Relaxed structures from a DFT study of P at the coincidence interface of Mo(110) with Ta-terminated WC-type TaN(0001)

They can include metastable forms and reference structures, such as a clean host or a free molecule. Learned potentials proposed many of the starting structures, and made any amorphous part.

A periodic cell (Mo89N42PTa56), relaxed in r2SCAN with the first 43 atoms held:
188
Lattice="0 7.7175 0 -13.6428 0 0 -0.8689 -1.413 24.5561" pbc="T T T"
Mo -1.758 2.197 0.004
N -2.921 0.584 20.647
N -0.978 2.755 20.648
N -3.889 3.339 20.65
N -1.952 5.534 20.647
N -7.773 -1.166 20.66
N -10.701 -0.664 20.681
N -13.643 -0.034 20.654
N -5.828 1.098 20.654
N -8.746 1.564 20.668
N -11.68 2.104 20.679
N -6.8 3.826 20.656
N -9.723 4.302 20.677
N -12.662 4.89 20.669
N -4.857 6.083 20.653
Ta -3.247 -0.994 22.13
Ta -6.16 -0.54 22.134
Ta -9.056 -0.163 22.14
Ta -11.999 0.39 22.127
Ta -1.297 1.133 22.113
Ta -4.219 1.757 22.135
Ta -7.124 2.152 22.134
Ta -10.029 2.562 22.143
Ta -12.984 3.204 22.12
Ta -2.275 3.939 22.121
Ta -5.192 4.478 22.135
Ta -8.088 4.849 22.136
Ta -11.01 5.319 22.138
Ta -13.963 6.031 22.116
Mo -5.319 0.777 24.472
Mo -13.533 0.854 24.507
Mo -8.064 0.914 24.455
Mo -10.793 0.975 24.521
Mo -3.522 3.332 24.538
Mo -14.448 3.413 24.513
Mo -6.231 3.389 24.458
Mo -11.696 3.512 24.545
Mo -8.98 3.528 24.464
Mo -4.416 5.9 24.501
Mo -12.614 6.034 24.532
Mo -7.147 6.01 24.453
Mo -1.721 5.962 24.546
Mo -9.89 6.125 24.488
Mo -8.104 1.013 2.149
Mo -5.389 0.984 2.142
Mo -6.293 3.567 2.136
Mo -7.2 6.151 2.143
Mo -13.561 0.985 2.218
Mo -10.835 1.017 2.19
Mo -2.659 0.967 2.184
Mo -3.575 3.542 2.169
Mo -0.828 3.546 2.207
Mo -11.749 3.584 2.202
Mo -9.011 3.59 2.166
Mo -12.658 6.144 2.222
Mo -4.481 6.121 2.157
Mo -1.744 6.112 2.191
Mo -9.921 6.165 2.174
Mo -12.653 2.283 4.424
Mo -9.921 2.296 4.41
Mo -7.21 2.289 4.394
Mo -4.485 2.272 4.39
Mo -1.756 2.272 4.409
Mo -2.662 4.839 4.407
Mo -13.569 4.853 4.416
Mo -10.83 4.86 4.417
Mo -8.112 4.865 4.398
Mo -5.396 4.85 4.388
Mo -11.738 7.431 4.417
Mo -9.02 7.439 4.412
Mo -6.303 7.429 4.39
Mo -3.576 7.413 4.394
Mo -0.841 7.425 4.415
Mo -13.557 0.995 6.636
Mo -5.397 0.986 6.639
Mo -2.655 0.987 6.638
Mo -11.746 3.575 6.65
Mo -6.304 3.565 6.646
Mo -3.579 3.559 6.628
Mo -0.829 3.566 6.638
Mo -12.651 6.146 6.642
Mo -4.489 6.13 6.628
Mo -1.754 6.135 6.627
Mo -10.836 1.008 6.658
Mo -8.12 1.006 6.659
Mo -9.038 3.584 6.676
Mo -7.21 6.144 6.652
Mo -9.927 6.158 6.656
Mo -3.57 -0.322 8.848
Mo -0.829 -0.314 8.835
Mo -1.745 2.259 8.815
Mo -2.658 4.816 8.833
Mo -11.75 -0.254 8.891
Mo -9.022 -0.259 8.911
Mo -6.299 -0.311 8.886
Mo -4.49 2.247 8.855
Mo -12.664 2.315 8.876
Mo -9.934 2.312 8.909
Mo -7.209 2.28 8.904
Mo -5.397 4.832 8.873
Mo -13.579 4.876 8.852
Mo -10.849 4.9 8.894
Mo -8.112 4.86 8.907
Mo -2.665 0.93 11.025
Mo -3.573 3.459 11.03
P -12.559 6.286 11.048
Mo -5.368 0.878 11.096
Mo -13.567 0.984 11.072
Mo -8.1 1.012 11.141
Mo -10.863 1.149 11.121
Mo -6.278 3.492 11.121
Mo -0.872 3.52 11.08
Mo -9.045 3.636 11.133
Mo -11.803 3.751 11.087
Mo -4.457 6.018 11.059
Mo -7.194 6.104 11.131
Mo -1.742 6.098 11.057
Mo -9.937 6.26 11.117
Ta -11.022 5.309 13.425
Ta -13.92 5.979 13.398
Ta -6.166 -0.5 13.455
Ta -9.057 -0.126 13.454
Ta -11.978 0.367 13.466
Ta -1.297 1.078 13.474
Ta -4.221 1.762 13.456
Ta -7.131 2.2 13.457
Ta -10.028 2.576 13.451
Ta -12.986 3.124 13.471
Ta -2.275 3.906 13.472
Ta -5.192 4.507 13.451
Ta -8.098 4.884 13.453
Ta -3.242 6.707 13.455
N -10.69 -0.665 14.915
N -13.633 -0.064 14.911
N -2.923 0.575 14.939
N -5.827 1.112 14.938
N -8.745 1.58 14.931
N -11.672 2.081 14.908
N -0.974 2.733 14.935
N -3.889 3.341 14.939
N -6.801 3.844 14.936
N -9.732 4.32 14.909
N -12.654 4.858 14.905
N -1.926 5.525 14.917
N -4.854 6.091 14.934
N -7.772 6.569 14.934
Ta -12.005 0.471 16.346
Ta -1.289 1.074 16.349
Ta -10.057 2.68 16.347
Ta -12.982 3.244 16.346
Ta -2.262 3.849 16.349
Ta -8.109 4.913 16.349
Ta -11.032 5.431 16.34
Ta -13.953 6.016 16.333
Ta -3.235 6.613 16.346
Ta -6.159 -0.567 16.351
Ta -9.081 -0.066 16.35
Ta -4.213 1.655 16.352
Ta -7.134 2.175 16.352
Ta -5.186 4.407 16.351
N -10.706 -0.626 17.793
N -13.631 -0.046 17.787
N -2.912 0.546 17.791
N -5.833 1.085 17.795
N -8.756 1.593 17.796
N -11.68 2.136 17.793
N -0.963 2.729 17.791
N -3.886 3.305 17.793
N -6.807 3.827 17.795
N -9.732 4.34 17.794
N -12.657 4.904 17.787
N -1.934 5.5 17.787
N -4.859 6.057 17.793
N -7.781 6.567 17.796
Ta -3.239 -1.102 19.233
Ta -6.16 -0.572 19.238
Ta -9.083 -0.071 19.242
Ta -12.007 0.481 19.239
Ta -1.29 1.084 19.232
Ta -4.214 1.654 19.236
Ta -7.134 2.167 19.239
Ta -10.059 2.677 19.243
Ta -12.982 3.254 19.236
Ta -2.265 3.854 19.232
Ta -5.187 4.403 19.237
Ta -8.109 4.905 19.24
Ta -11.033 5.434 19.241
Ta -13.957 6.028 19.231

A periodic cell (Mo89N42PTa56), relaxed in r2SCAN with the first 43 atoms held:
188
Lattice="0 7.7175 0 -13.6428 0 0 -0.8689 -1.413 24.5561" pbc="T T T"
Mo -1.758 2.197 0.004
N -2.921 0.584 20.647
N -0.978 2.755 20.648
N -3.889 3.339 20.65
N -1.952 5.534 20.647
N -7.773 -1.166 20.66
N -10.701 -0.664 20.681
N -13.643 -0.034 20.654
N -5.828 1.098 20.654
N -8.746 1.564 20.668
N -11.68 2.104 20.679
N -6.8 3.826 20.656
N -9.723 4.302 20.677
N -12.662 4.89 20.669
N -4.857 6.083 20.653
Ta -3.247 -0.994 22.13
Ta -6.16 -0.54 22.134
Ta -9.056 -0.163 22.14
Ta -11.999 0.39 22.127
Ta -1.297 1.133 22.113
Ta -4.219 1.757 22.135
Ta -7.124 2.152 22.134
Ta -10.029 2.562 22.143
Ta -12.984 3.204 22.12
Ta -2.275 3.939 22.121
Ta -5.192 4.478 22.135
Ta -8.088 4.849 22.136
Ta -11.01 5.319 22.138
Ta -13.963 6.031 22.116
Mo -5.319 0.777 24.472
Mo -13.533 0.854 24.507
Mo -8.064 0.914 24.455
Mo -10.793 0.975 24.521
Mo -3.522 3.332 24.538
Mo -14.448 3.413 24.513
Mo -6.231 3.389 24.458
Mo -11.696 3.512 24.545
Mo -8.98 3.528 24.464
Mo -4.416 5.9 24.501
Mo -12.614 6.034 24.532
Mo -7.147 6.01 24.453
Mo -1.721 5.962 24.546
Mo -9.89 6.125 24.488
Mo -5.384 0.971 2.142
Mo -6.292 3.556 2.139
Mo -7.195 6.139 2.139
Mo -13.561 0.971 2.221
Mo -10.834 1.005 2.183
Mo -8.101 1.002 2.151
Mo -2.66 0.953 2.181
Mo -3.57 3.53 2.173
Mo -0.828 3.532 2.205
Mo -11.747 3.569 2.206
Mo -9.006 3.578 2.162
Mo -12.654 6.129 2.217
Mo -4.481 6.108 2.156
Mo -1.74 6.1 2.193
Mo -9.917 6.151 2.176
Mo -4.482 2.249 4.391
Mo -1.746 2.247 4.415
Mo -12.648 2.255 4.415
Mo -9.918 2.266 4.41
Mo -7.201 2.265 4.391
Mo -13.564 4.828 4.415
Mo -10.823 4.835 4.413
Mo -8.108 4.84 4.403
Mo -5.39 4.828 4.39
Mo -2.661 4.817 4.402
Mo -11.733 7.403 4.422
Mo -9.01 7.417 4.402
Mo -6.299 7.407 4.391
Mo -3.57 7.389 4.396
Mo -0.839 7.395 4.412
Mo -13.549 0.956 6.639
Mo -5.389 0.953 6.641
Mo -2.66 0.951 6.629
Mo -11.734 3.537 6.644
Mo -6.295 3.53 6.648
Mo -3.572 3.523 6.627
Mo -0.831 3.526 6.629
Mo -12.638 6.104 6.636
Mo -4.48 6.093 6.635
Mo -1.734 6.096 6.642
Mo -10.828 0.966 6.652
Mo -8.123 0.971 6.671
Mo -9.01 3.545 6.651
Mo -9.918 6.113 6.656
Mo -7.205 6.111 6.654
Mo -0.826 -0.358 8.815
Mo -1.736 2.201 8.828
Mo -13.552 4.787 8.843
Mo -2.645 4.778 8.844
Mo -3.567 -0.372 8.852
Mo -11.74 -0.309 8.883
Mo -9.013 -0.316 8.908
Mo -6.292 -0.345 8.893
Mo -7.194 2.233 8.9
Mo -4.477 2.21 8.864
Mo -12.657 2.252 8.86
Mo -9.929 2.272 8.899
Mo -10.826 4.838 8.887
Mo -8.102 4.829 8.909
Mo -5.382 4.785 8.875
Mo -2.655 0.853 11.029
Mo -3.548 3.405 11.037
P -11.616 3.644 11.047
Mo -1.737 6.039 11.046
Mo -5.358 0.849 11.106
Mo -13.587 0.89 11.073
Mo -8.118 0.976 11.132
Mo -10.874 1.104 11.096
Mo -6.269 3.451 11.123
Mo -0.814 3.474 11.075
Mo -9.008 3.603 11.122
Mo -4.454 5.966 11.074
Mo -12.635 6.069 11.066
Mo -7.173 6.073 11.136
Mo -9.939 6.209 11.127
Ta -10.055 2.59 13.432
Ta -12.951 3.227 13.396
Ta -6.173 -0.504 13.456
Ta -9.069 -0.138 13.451
Ta -12.016 0.384 13.465
Ta -1.312 1.141 13.476
Ta -4.229 1.78 13.452
Ta -7.14 2.181 13.453
Ta -2.277 3.944 13.46
Ta -5.205 4.507 13.453
Ta -8.099 4.884 13.454
Ta -11.015 5.35 13.462
Ta -13.977 6.037 13.48
Ta -3.259 6.73 13.46
N -10.706 -0.657 14.909
N -13.647 -0.023 14.935
N -2.926 0.598 14.939
N -5.836 1.118 14.936
N -8.767 1.592 14.912
N -11.688 2.113 14.904
N -0.958 2.77 14.916
N -3.891 3.355 14.935
N -6.807 3.845 14.934
N -9.725 4.321 14.917
N -12.665 4.9 14.91
N -1.958 5.542 14.941
N -4.864 6.099 14.938
N -7.781 6.573 14.933
Ta -9.09 -0.056 16.347
Ta -12.014 0.494 16.347
Ta -7.141 2.18 16.349
Ta -10.065 2.69 16.342
Ta -12.985 3.263 16.334
Ta -2.266 3.864 16.347
Ta -8.113 4.918 16.35
Ta -11.037 5.443 16.347
Ta -6.167 -0.559 16.351
Ta -1.293 1.097 16.35
Ta -4.219 1.667 16.35
Ta -5.192 4.414 16.35
Ta -13.963 6.038 16.351
Ta -3.246 6.628 16.352
N -10.71 -0.615 17.794
N -13.635 -0.03 17.793
N -2.917 0.557 17.793
N -5.838 1.091 17.794
N -8.762 1.6 17.793
N -11.686 2.149 17.79
N -0.963 2.743 17.788
N -3.89 3.314 17.792
N -6.811 3.831 17.794
N -9.736 4.347 17.794
N -12.66 4.913 17.79
N -1.942 5.51 17.792
N -4.864 6.063 17.794
N -7.786 6.573 17.795
Ta -3.243 -1.096 19.235
Ta -6.163 -0.569 19.238
Ta -9.086 -0.067 19.241
Ta -12.009 0.488 19.239
Ta -1.293 1.091 19.232
Ta -4.216 1.659 19.236
Ta -7.137 2.17 19.238
Ta -10.061 2.682 19.242
Ta -12.984 3.26 19.234
Ta -2.268 3.859 19.232
Ta -5.19 4.406 19.237
Ta -8.111 4.908 19.24
Ta -11.036 5.439 19.242
Ta -13.96 6.034 19.235

A periodic cell (Mo89N42PTa56), relaxed in r2SCAN with the first 43 atoms held:
188
Lattice="0 7.7175 0 -13.6428 0 0 -0.8689 -1.413 24.5561" pbc="T T T"
Mo -1.758 2.197 0.004
N -2.921 0.584 20.647
N -0.978 2.755 20.648
N -3.889 3.339 20.65
N -1.952 5.534 20.647
N -7.773 -1.166 20.66
N -10.701 -0.664 20.681
N -13.643 -0.034 20.654
N -5.828 1.098 20.654
N -8.746 1.564 20.668
N -11.68 2.104 20.679
N -6.8 3.826 20.656
N -9.723 4.302 20.677
N -12.662 4.89 20.669
N -4.857 6.083 20.653
Ta -3.247 -0.994 22.13
Ta -6.16 -0.54 22.134
Ta -9.056 -0.163 22.14
Ta -11.999 0.39 22.127
Ta -1.297 1.133 22.113
Ta -4.219 1.757 22.135
Ta -7.124 2.152 22.134
Ta -10.029 2.562 22.143
Ta -12.984 3.204 22.12
Ta -2.275 3.939 22.121
Ta -5.192 4.478 22.135
Ta -8.088 4.849 22.136
Ta -11.01 5.319 22.138
Ta -13.963 6.031 22.116
Mo -5.319 0.777 24.472
Mo -13.533 0.854 24.507
Mo -8.064 0.914 24.455
Mo -10.793 0.975 24.521
Mo -3.522 3.332 24.538
Mo -14.448 3.413 24.513
Mo -6.231 3.389 24.458
Mo -11.696 3.512 24.545
Mo -8.98 3.528 24.464
Mo -4.416 5.9 24.501
Mo -12.614 6.034 24.532
Mo -7.147 6.01 24.453
Mo -1.721 5.962 24.546
Mo -9.89 6.125 24.488
Mo -8.097 0.992 2.148
Mo -5.384 0.961 2.143
Mo -6.287 3.546 2.134
Mo -7.193 6.13 2.141
Mo -2.655 0.943 2.185
Mo -13.561 0.959 2.218
Mo -10.832 0.992 2.187
Mo -3.571 3.518 2.171
Mo -0.824 3.522 2.207
Mo -11.743 3.556 2.201
Mo -9.004 3.566 2.163
Mo -12.654 6.116 2.22
Mo -9.917 6.14 2.169
Mo -4.476 6.098 2.155
Mo -1.741 6.088 2.19
Mo -12.644 2.234 4.414
Mo -9.911 2.245 4.406
Mo -7.198 2.243 4.397
Mo -4.476 2.231 4.392
Mo -1.746 2.227 4.41
Mo -13.563 4.802 4.412
Mo -10.818 4.812 4.418
Mo -8.099 4.821 4.394
Mo -5.387 4.81 4.39
Mo -2.655 4.797 4.404
Mo -11.729 7.379 4.413
Mo -9.006 7.391 4.402
Mo -6.29 7.386 4.387
Mo -3.567 7.37 4.396
Mo -0.83 7.374 4.42
Mo -13.552 0.923 6.63
Mo -10.818 0.933 6.646
Mo -8.095 0.938 6.645
Mo -5.381 0.923 6.643
Mo -2.654 0.922 6.628
Mo -11.722 3.501 6.637
Mo -6.29 3.503 6.649
Mo -3.564 3.49 6.633
Mo -0.811 3.494 6.644
Mo -12.629 6.071 6.641
Mo -9.911 6.078 6.65
Mo -4.473 6.065 6.636
Mo -1.74 6.067 6.631
Mo -9.002 3.505 6.652
Mo -7.208 6.08 6.667
Mo -0.816 -0.403 8.825
Mo -1.722 2.171 8.839
Mo -2.642 4.738 8.848
Mo -13.551 4.753 8.82
Mo -11.734 -0.366 8.865
Mo -6.279 -0.386 8.89
Mo -3.557 -0.402 8.858
Mo -9.01 -0.35 8.901
Mo -12.633 2.179 8.855
Mo -9.905 2.218 8.883
Mo -7.184 2.207 8.904
Mo -4.466 2.172 8.865
Mo -10.816 4.789 8.886
Mo -8.093 4.779 8.903
Mo -5.377 4.756 8.881
Mo -2.638 0.813 11.024
P -10.678 1.006 11.05
Mo -3.545 3.359 11.049
Mo -1.734 5.981 11.044
Mo -5.349 0.811 11.11
Mo -13.527 0.854 11.084
Mo -8.08 0.948 11.124
Mo -6.25 3.425 11.129
Mo -0.806 3.44 11.073
Mo -11.704 3.457 11.061
Mo -9.016 3.553 11.131
Mo -4.444 5.941 11.084
Mo -12.651 5.997 11.06
Mo -7.193 6.039 11.13
Mo -9.943 6.175 11.104
Ta -9.088 -0.128 13.439
Ta -11.981 0.477 13.394
Ta -6.18 -0.519 13.452
Ta -1.308 1.172 13.466
Ta -4.24 1.785 13.452
Ta -7.141 2.18 13.454
Ta -10.052 2.618 13.457
Ta -13.012 3.277 13.486
Ta -2.296 3.967 13.465
Ta -5.213 4.507 13.454
Ta -8.11 4.869 13.452
Ta -11.043 5.363 13.46
Ta -13.988 6.086 13.477
Ta -3.264 6.753 13.456
N -10.721 -0.631 14.902
N -13.633 0.009 14.915
N -2.927 0.61 14.936
N -5.841 1.119 14.933
N -8.758 1.591 14.919
N -11.697 2.147 14.909
N -0.991 2.785 14.943
N -3.901 3.362 14.939
N -6.816 3.848 14.933
N -9.739 4.325 14.911
N -12.675 4.934 14.934
N -1.96 5.564 14.938
N -4.871 6.106 14.936
N -7.8 6.583 14.915
Ta -6.173 -0.554 16.348
Ta -9.096 -0.049 16.343
Ta -12.016 0.509 16.335
Ta -1.297 1.11 16.349
Ta -4.224 1.673 16.35
Ta -7.145 2.185 16.349
Ta -10.069 2.699 16.346
Ta -8.122 4.925 16.347
Ta -11.045 5.461 16.347
Ta -12.993 3.282 16.354
Ta -2.277 3.878 16.353
Ta -5.2 4.422 16.351
Ta -13.966 6.058 16.351
Ta -3.25 6.639 16.351
N -10.716 -0.605 17.791
N -13.635 -0.018 17.79
N -2.92 0.564 17.792
N -5.842 1.094 17.793
N -8.765 1.604 17.794
N -11.689 2.156 17.793
N -0.971 2.752 17.794
N -3.895 3.319 17.793
N -6.816 3.836 17.793
N -9.74 4.354 17.795
N -12.664 4.928 17.796
N -1.946 5.52 17.793
N -4.869 6.069 17.793
N -7.791 6.578 17.792
Ta -3.245 -1.092 19.235
Ta -6.165 -0.567 19.237
Ta -9.088 -0.064 19.24
Ta -12.011 0.492 19.237
Ta -1.295 1.095 19.232
Ta -4.219 1.662 19.236
Ta -7.139 2.172 19.238
Ta -10.062 2.685 19.243
Ta -12.986 3.265 19.239
Ta -2.271 3.863 19.234
Ta -5.192 4.409 19.237
Ta -8.113 4.911 19.239
Ta -11.037 5.444 19.243
Ta -13.962 6.04 19.235

A periodic cell (Mo89N42PTa56), relaxed in r2SCAN with the first 43 atoms held:
188
Lattice="0 7.7175 0 -13.6428 0 0 -0.8689 -1.413 24.5561" pbc="T T T"
Mo -1.758 2.197 0.004
N -2.921 0.584 20.647
N -0.978 2.755 20.648
N -3.889 3.339 20.65
N -1.952 5.534 20.647
N -7.773 -1.166 20.66
N -10.701 -0.664 20.681
N -13.643 -0.034 20.654
N -5.828 1.098 20.654
N -8.746 1.564 20.668
N -11.68 2.104 20.679
N -6.8 3.826 20.656
N -9.723 4.302 20.677
N -12.662 4.89 20.669
N -4.857 6.083 20.653
Ta -3.247 -0.994 22.13
Ta -6.16 -0.54 22.134
Ta -9.056 -0.163 22.14
Ta -11.999 0.39 22.127
Ta -1.297 1.133 22.113
Ta -4.219 1.757 22.135
Ta -7.124 2.152 22.134
Ta -10.029 2.562 22.143
Ta -12.984 3.204 22.12
Ta -2.275 3.939 22.121
Ta -5.192 4.478 22.135
Ta -8.088 4.849 22.136
Ta -11.01 5.319 22.138
Ta -13.963 6.031 22.116
Mo -5.319 0.777 24.472
Mo -13.533 0.854 24.507
Mo -8.064 0.914 24.455
Mo -10.793 0.975 24.521
Mo -3.522 3.332 24.538
Mo -14.448 3.413 24.513
Mo -6.231 3.389 24.458
Mo -11.696 3.512 24.545
Mo -8.98 3.528 24.464
Mo -4.416 5.9 24.501
Mo -12.614 6.034 24.532
Mo -7.147 6.01 24.453
Mo -1.721 5.962 24.546
Mo -9.89 6.125 24.488
Mo -5.39 0.996 2.143
Mo -6.297 3.579 2.136
Mo -7.202 6.163 2.14
Mo -13.565 1 2.223
Mo -10.839 1.032 2.189
Mo -8.109 1.026 2.153
Mo -2.662 0.978 2.182
Mo -11.751 3.597 2.208
Mo -9.013 3.602 2.163
Mo -3.574 3.555 2.172
Mo -0.828 3.56 2.204
Mo -4.485 6.133 2.154
Mo -1.744 6.126 2.193
Mo -12.66 6.159 2.219
Mo -9.925 6.177 2.178
Mo -9.023 -0.254 4.406
Mo -12.657 2.311 4.419
Mo -9.931 2.319 4.42
Mo -7.215 2.311 4.393
Mo -4.492 2.295 4.388
Mo -1.758 2.302 4.412
Mo -13.574 4.881 4.423
Mo -10.833 4.89 4.417
Mo -8.12 4.888 4.4
Mo -5.399 4.873 4.388
Mo -2.67 4.865 4.401
Mo -3.578 7.436 4.397
Mo -11.745 7.456 4.421
Mo -6.309 7.451 4.388
Mo -0.846 7.45 4.416
Mo -13.57 1.039 6.639
Mo -5.404 1.022 6.633
Mo -2.675 1.028 6.625
Mo -6.312 3.599 6.644
Mo -3.574 3.597 6.636
Mo -0.835 3.605 6.636
Mo -12.665 6.185 6.646
Mo -7.219 6.178 6.65
Mo -4.496 6.168 6.629
Mo -1.752 6.177 6.635
Mo -8.124 1.04 6.656
Mo -10.845 1.054 6.658
Mo -11.753 3.619 6.656
Mo -9.035 3.618 6.665
Mo -9.952 6.197 6.679
Mo -3.58 -0.283 8.839
Mo -0.855 -0.22 8.845
Mo -1.747 2.305 8.83
Mo -2.665 4.878 8.82
Mo -6.314 -0.26 8.883
Mo -11.768 -0.191 8.887
Mo -9.03 -0.228 8.909
Mo -7.215 2.314 8.898
Mo -4.494 2.3 8.851
Mo -12.674 2.37 8.893
Mo -9.942 2.371 8.91
Mo -13.587 4.938 8.865
Mo -10.855 4.94 8.907
Mo -8.126 4.908 8.911
Mo -5.41 4.87 8.861
Mo -2.669 0.997 11.031
Mo -3.587 3.54 11.018
Mo -4.489 6.075 11.044
Mo -5.368 0.925 11.083
Mo -8.121 1.044 11.136
P -13.51 1.203 11.05
Mo -10.867 1.196 11.107
Mo -6.287 3.519 11.113
Mo -0.854 3.62 11.08
Mo -9.027 3.67 11.144
Mo -11.786 3.801 11.111
Mo -7.201 6.143 11.13
Mo -1.792 6.152 11.08
Mo -9.971 6.295 11.131
Mo -12.728 6.386 11.075
Ta -11.99 0.315 13.418
Ta -1.248 1.021 13.401
Ta -6.154 -0.493 13.453
Ta -9.056 -0.128 13.453
Ta -4.203 1.743 13.452
Ta -7.125 2.206 13.457
Ta -10.017 2.583 13.454
Ta -12.943 3.108 13.472
Ta -2.259 3.841 13.472
Ta -5.183 4.498 13.454
Ta -8.088 4.902 13.458
Ta -10.987 5.295 13.45
Ta -13.953 5.87 13.477
Ta -3.238 6.668 13.465
N -10.698 -0.667 14.905
N -13.622 -0.111 14.906
N -2.893 0.558 14.918
N -5.818 1.106 14.933
N -8.736 1.576 14.933
N -11.656 2.07 14.912
N -0.959 2.691 14.913
N -3.886 3.32 14.939
N -6.791 3.839 14.938
N -9.709 4.306 14.929
N -12.638 4.822 14.908
N -1.943 5.488 14.937
N -4.851 6.08 14.939
N -7.765 6.569 14.937
Ta -9.076 -0.072 16.349
Ta -12 0.457 16.337
Ta -1.279 1.052 16.332
Ta -4.203 1.641 16.346
Ta -10.048 2.669 16.35
Ta -12.973 3.219 16.346
Ta -2.258 3.826 16.349
Ta -11.024 5.42 16.345
Ta -13.95 5.996 16.346
Ta -3.231 6.598 16.349
Ta -6.153 -0.573 16.352
Ta -7.126 2.167 16.352
Ta -5.18 4.396 16.352
Ta -8.101 4.907 16.353
N -10.702 -0.632 17.792
N -13.627 -0.056 17.784
N -2.905 0.536 17.787
N -5.827 1.078 17.794
N -8.751 1.586 17.798
N -11.676 2.124 17.791
N -0.958 2.712 17.786
N -3.882 3.294 17.792
N -6.802 3.821 17.797
N -9.726 4.333 17.797
N -12.65 4.89 17.79
N -1.934 5.486 17.79
N -4.855 6.049 17.794
N -7.777 6.563 17.797
Ta -3.237 -1.107 19.234
Ta -6.158 -0.576 19.238
Ta -9.081 -0.074 19.242
Ta -12.005 0.476 19.237
Ta -1.288 1.077 19.228
Ta -4.211 1.649 19.235
Ta -7.131 2.163 19.239
Ta -10.056 2.673 19.244
Ta -12.98 3.247 19.236
Ta -2.263 3.846 19.232
Ta -5.185 4.399 19.238
Ta -8.106 4.902 19.241
Ta -11.031 5.429 19.242
Ta -13.955 6.022 19.233
